Relaxed surfaces of AlZn3CuPt9Ni2 (Pmmm)

Miller indices refer to the conventional cell with roughly a = 5.5 Å, b = 5.5 Å, c = 7.3 Å. A slab's termination, or an adsorbate's site, needn't be the most stable one. Unless it was free, the lattice is the bulk crystal's, which may come from another functional.

A (101) slab with H added as an adsorbate (Al4Cu4HNi8Pt36Zn12, net moment 0.2 μB), relaxed in r2SCAN with the first 32 atoms held:
65
Lattice="5.5508 0 0 0 18.2751 0 0 0 20.893" pbc="T T F"
Zn 2.775 2.228 5.782
Pt 2.775 6.806 5.813
Zn 2.775 11.365 5.782
Pt 2.775 15.943 5.813
Pt 1.375 4.497 5.927
Pt 4.175 4.497 5.927
Pt 1.375 13.634 5.927
Pt 4.175 13.634 5.927
Pt 1.381 0.017 5.952
Pt 4.17 0.017 5.952
Ni 0 2.241 5.955
Al 0 6.781 5.956
Pt 1.381 9.154 5.952
Pt 4.17 9.154 5.952
Ni 0 11.378 5.955
Al 0 15.918 5.956
Pt 1.367 2.753 8.043
Pt 4.184 2.753 8.043
Pt 1.367 11.89 8.043
Pt 4.184 11.89 8.043
Zn 0 0.497 8.083
Ni 2.775 0.497 8.083
Cu 0 5.066 8.083
Zn 2.775 5.066 8.083
Pt 1.367 7.379 8.122
Pt 4.184 7.379 8.122
Zn 0 9.635 8.083
Ni 2.775 9.635 8.083
Cu 0 14.204 8.083
Zn 2.775 14.204 8.083
Pt 1.367 16.517 8.122
Pt 4.184 16.517 8.122
Pt 2.776 12.557 10.242
Pt 1.368 1.105 10.258
Pt 4.182 1.103 10.257
Pt 2.777 3.416 10.27
Al 5.549 3.413 10.286
Pt 1.36 5.733 10.289
Pt 4.192 5.734 10.29
Ni 0 7.969 10.26
Zn 2.775 7.981 10.257
Pt 1.371 10.239 10.253
Pt 4.18 10.238 10.253
Al 0 12.545 10.269
Pt 1.358 14.884 10.296
Pt 4.193 14.885 10.297
Ni 0 17.109 10.259
Zn 2.775 17.126 10.253
Ni 2.774 6.234 12.422
Pt 1.382 8.46 12.384
Pt 4.168 8.459 12.383
Pt 1.352 13.068 12.448
Pt 4.199 13.068 12.448
Ni 2.775 15.357 12.445
Pt 1.383 17.581 12.379
Pt 4.168 17.58 12.379
Cu 0 1.597 12.507
Zn 2.776 1.64 12.516
Pt 1.359 3.914 12.499
Pt 4.19 3.915 12.502
Cu 0 10.762 12.489
Zn 2.776 10.803 12.512
Zn 0 6.242 12.562
Zn 0 15.369 12.594
H 0 3.494 13.575

A (101) slab with H added as an adsorbate (Al4Cu4HNi8Pt36Zn12, net moment 0.2 μB), relaxed in r2SCAN with the first 32 atoms held:
65
Lattice="5.5508 0 0 0 18.2751 0 0 0 20.893" pbc="T T F"
Zn 2.775 2.228 5.782
Pt 2.775 6.806 5.813
Zn 2.775 11.365 5.782
Pt 2.775 15.943 5.813
Pt 1.375 4.497 5.927
Pt 4.175 4.497 5.927
Pt 1.375 13.634 5.927
Pt 4.175 13.634 5.927
Pt 1.381 0.017 5.952
Pt 4.17 0.017 5.952
Ni 0 2.241 5.955
Al 0 6.781 5.956
Pt 1.381 9.154 5.952
Pt 4.17 9.154 5.952
Ni 0 11.378 5.955
Al 0 15.918 5.956
Pt 1.367 2.753 8.043
Pt 4.184 2.753 8.043
Pt 1.367 11.89 8.043
Pt 4.184 11.89 8.043
Zn 0 0.497 8.083
Ni 2.775 0.497 8.083
Cu 0 5.066 8.083
Zn 2.775 5.066 8.083
Pt 1.367 7.379 8.122
Pt 4.184 7.379 8.122
Zn 0 9.635 8.083
Ni 2.775 9.635 8.083
Cu 0 14.204 8.083
Zn 2.775 14.204 8.083
Pt 1.367 16.517 8.122
Pt 4.184 16.517 8.122
Pt 2.775 3.41 10.245
Pt 2.775 12.56 10.239
Pt 1.369 1.089 10.256
Pt 4.182 1.089 10.256
Al 0 3.404 10.264
Pt 1.358 5.743 10.291
Pt 4.193 5.743 10.291
Ni 0 7.97 10.261
Zn 2.775 7.985 10.259
Pt 1.371 10.24 10.255
Pt 4.18 10.24 10.255
Al 0 12.547 10.262
Pt 1.359 14.89 10.296
Pt 4.192 14.89 10.296
Ni 0 17.112 10.265
Zn 2.775 17.128 10.282
Pt 1.353 3.938 12.447
Pt 4.198 3.938 12.447
Ni 2.775 6.229 12.44
Pt 1.383 8.457 12.387
Pt 4.168 8.457 12.387
Pt 1.35 13.058 12.443
Pt 4.201 13.058 12.443
Pt 1.363 17.6 12.438
Pt 4.187 17.6 12.438
Cu 0 1.639 12.479
Zn 2.775 1.669 12.512
Cu 0 10.755 12.494
Zn 2.775 10.796 12.515
Ni 2.775 15.318 12.47
Zn 0 6.242 12.584
Zn 0 15.364 12.592
H 2.775 17.081 13.392

A (101) slab with OH added as an adsorbate (Al4Cu4HNi8OPt36Zn12), relaxed in r2SCAN with the first 32 atoms held:
66
Lattice="5.5508 0 0 0 18.2751 0 0 0 20.893" pbc="T T F"
Zn 0 6.218 5.795
Zn 0 15.355 5.795
Cu 0 1.607 5.887
Zn 2.775 1.644 5.866
Pt 1.35 3.914 5.915
Pt 4.201 3.914 5.915
Ni 2.775 6.204 5.927
Cu 0 10.745 5.887
Zn 2.775 10.782 5.866
Pt 1.35 13.052 5.915
Pt 4.201 13.052 5.915
Ni 2.775 15.342 5.927
Pt 1.383 8.434 5.977
Pt 4.168 8.434 5.977
Pt 1.383 17.571 5.977
Pt 4.168 17.571 5.977
Pt 1.367 1.047 8.122
Pt 4.184 1.047 8.122
Al 0 3.377 8.105
Pt 2.775 3.377 8.105
Pt 1.367 5.707 8.087
Pt 4.184 5.707 8.087
Ni 0 7.946 8.105
Zn 2.775 7.946 8.105
Pt 1.367 10.185 8.122
Pt 4.184 10.185 8.122
Al 0 12.515 8.105
Pt 2.775 12.515 8.105
Pt 1.367 14.845 8.087
Pt 4.184 14.845 8.087
Ni 0 17.084 8.105
Zn 2.775 17.084 8.105
Zn 5.541 0.445 10.255
Ni 2.776 0.476 10.261
Pt 1.379 2.713 10.331
Pt 4.173 2.728 10.323
Zn 2.768 5.046 10.293
Cu 5.55 5.02 10.257
Pt 1.37 7.321 10.258
Pt 4.17 7.318 10.26
Ni 2.77 9.612 10.293
Zn 5.544 9.581 10.272
Pt 1.371 11.843 10.312
Pt 4.171 11.844 10.314
Zn 2.767 14.195 10.282
Cu 5.549 14.169 10.272
Pt 4.208 16.441 10.318
Pt 1.401 16.456 10.284
Pt 1.361 0.082 12.387
Pt 4.111 0.076 12.363
Ni 5.534 2.248 12.411
Pt 1.358 4.492 12.437
Pt 4.17 4.495 12.434
Al 5.545 6.761 12.426
Pt 1.365 9.121 12.414
Pt 4.167 9.115 12.414
Ni 5.54 11.335 12.404
Pt 4.121 13.534 12.396
Pt 1.357 13.559 12.42
Al 0.142 15.928 12.533
Zn 2.763 2.275 12.634
Pt 2.762 6.79 12.575
Zn 2.758 11.302 12.613
Pt 2.688 15.944 12.606
O 4.694 15.896 14.017
H 4.834 15.239 14.708

A (101) slab with OH added as an adsorbate (Al4Cu4HNi8OPt36Zn12), relaxed in r2SCAN with the first 32 atoms held:
66
Lattice="5.5508 0 0 0 18.2751 0 0 0 20.893" pbc="T T F"
Zn 0 6.218 5.795
Zn 0 15.355 5.795
Cu 0 1.607 5.887
Zn 2.775 1.644 5.866
Pt 1.35 3.914 5.915
Pt 4.201 3.914 5.915
Ni 2.775 6.204 5.927
Cu 0 10.745 5.887
Zn 2.775 10.782 5.866
Pt 1.35 13.052 5.915
Pt 4.201 13.052 5.915
Ni 2.775 15.342 5.927
Pt 1.383 8.434 5.977
Pt 4.168 8.434 5.977
Pt 1.383 17.571 5.977
Pt 4.168 17.571 5.977
Pt 1.367 1.047 8.122
Pt 4.184 1.047 8.122
Al 0 3.377 8.105
Pt 2.775 3.377 8.105
Pt 1.367 5.707 8.087
Pt 4.184 5.707 8.087
Ni 0 7.946 8.105
Zn 2.775 7.946 8.105
Pt 1.367 10.185 8.122
Pt 4.184 10.185 8.122
Al 0 12.515 8.105
Pt 2.775 12.515 8.105
Pt 1.367 14.845 8.087
Pt 4.184 14.845 8.087
Ni 0 17.084 8.105
Zn 2.775 17.084 8.105
Zn 0.004 0.445 10.254
Ni 2.782 0.476 10.256
Pt 1.378 2.726 10.323
Pt 4.172 2.715 10.331
Cu 0.002 5.02 10.257
Zn 2.781 5.046 10.293
Pt 1.38 7.319 10.259
Pt 4.181 7.319 10.258
Zn 0.005 9.581 10.272
Ni 2.782 9.612 10.293
Pt 1.38 11.843 10.312
Pt 4.18 11.845 10.311
Cu 0.008 14.173 10.277
Zn 2.777 14.195 10.286
Pt 1.341 16.451 10.312
Pt 4.147 16.452 10.288
Pt 1.442 0.093 12.359
Pt 4.192 0.078 12.393
Ni 0.013 2.248 12.414
Pt 1.379 4.492 12.434
Pt 4.192 4.493 12.437
Al 0.007 6.76 12.427
Pt 1.384 9.113 12.413
Pt 4.187 9.114 12.415
Ni 0.01 11.331 12.404
Pt 1.433 13.515 12.405
Pt 4.194 13.558 12.416
Al 5.388 15.922 12.527
Zn 2.792 2.276 12.636
Pt 2.785 6.787 12.575
Zn 2.8 11.294 12.615
Pt 2.834 15.942 12.603
O 0.84 15.811 14.004
H 0.864 16.516 14.66

A (101) slab with OH added as an adsorbate (Al4Cu4HNi8OPt36Zn12, net moment 0.2 μB), relaxed in r2SCAN with the first 32 atoms held:
66
Lattice="5.5508 0 0 0 18.2751 0 0 0 20.893" pbc="T T F"
Zn 2.775 2.228 5.782
Pt 2.775 6.806 5.813
Zn 2.775 11.365 5.782
Pt 2.775 15.943 5.813
Pt 1.375 4.497 5.927
Pt 4.175 4.497 5.927
Pt 1.375 13.634 5.927
Pt 4.175 13.634 5.927
Pt 1.381 0.017 5.952
Pt 4.17 0.017 5.952
Ni 0 2.241 5.955
Al 0 6.781 5.956
Pt 1.381 9.154 5.952
Pt 4.17 9.154 5.952
Ni 0 11.378 5.955
Al 0 15.918 5.956
Pt 1.367 2.753 8.043
Pt 4.184 2.753 8.043
Pt 1.367 11.89 8.043
Pt 4.184 11.89 8.043
Zn 0 0.497 8.083
Ni 2.775 0.497 8.083
Cu 0 5.066 8.083
Zn 2.775 5.066 8.083
Pt 1.367 7.379 8.122
Pt 4.184 7.379 8.122
Zn 0 9.635 8.083
Ni 2.775 9.635 8.083
Cu 0 14.204 8.083
Zn 2.775 14.204 8.083
Pt 1.367 16.517 8.122
Pt 4.184 16.517 8.122
Pt 2.782 3.43 10.222
Pt 1.365 10.246 10.245
Pt 2.776 12.561 10.244
Pt 1.376 1.106 10.258
Pt 4.182 1.101 10.252
Al 0.012 3.408 10.256
Pt 1.355 5.755 10.318
Pt 4.195 5.762 10.342
Zn 2.772 7.979 10.263
Ni 5.535 7.983 10.255
Pt 4.172 10.237 10.262
Al 5.549 12.554 10.264
Pt 1.356 14.892 10.292
Pt 4.192 14.889 10.292
Ni 0.001 17.114 10.258
Zn 2.777 17.128 10.257
Pt 4.232 3.821 12.406
Pt 1.345 8.509 12.363
Pt 4.125 8.625 12.38
Pt 1.354 13.108 12.447
Pt 4.2 13.103 12.448
Ni 2.782 15.374 12.444
Pt 1.387 17.581 12.385
Pt 4.175 17.592 12.384
Cu 0.027 1.58 12.512
Zn 2.785 1.614 12.539
Pt 1.388 3.856 12.451
Ni 2.683 6.209 12.48
Cu 0.019 10.828 12.486
Zn 2.745 10.862 12.523
Zn 0.001 15.385 12.603
Zn 0.121 6.156 12.653
O 4.062 6.816 13.738
H 3.948 6.967 14.681
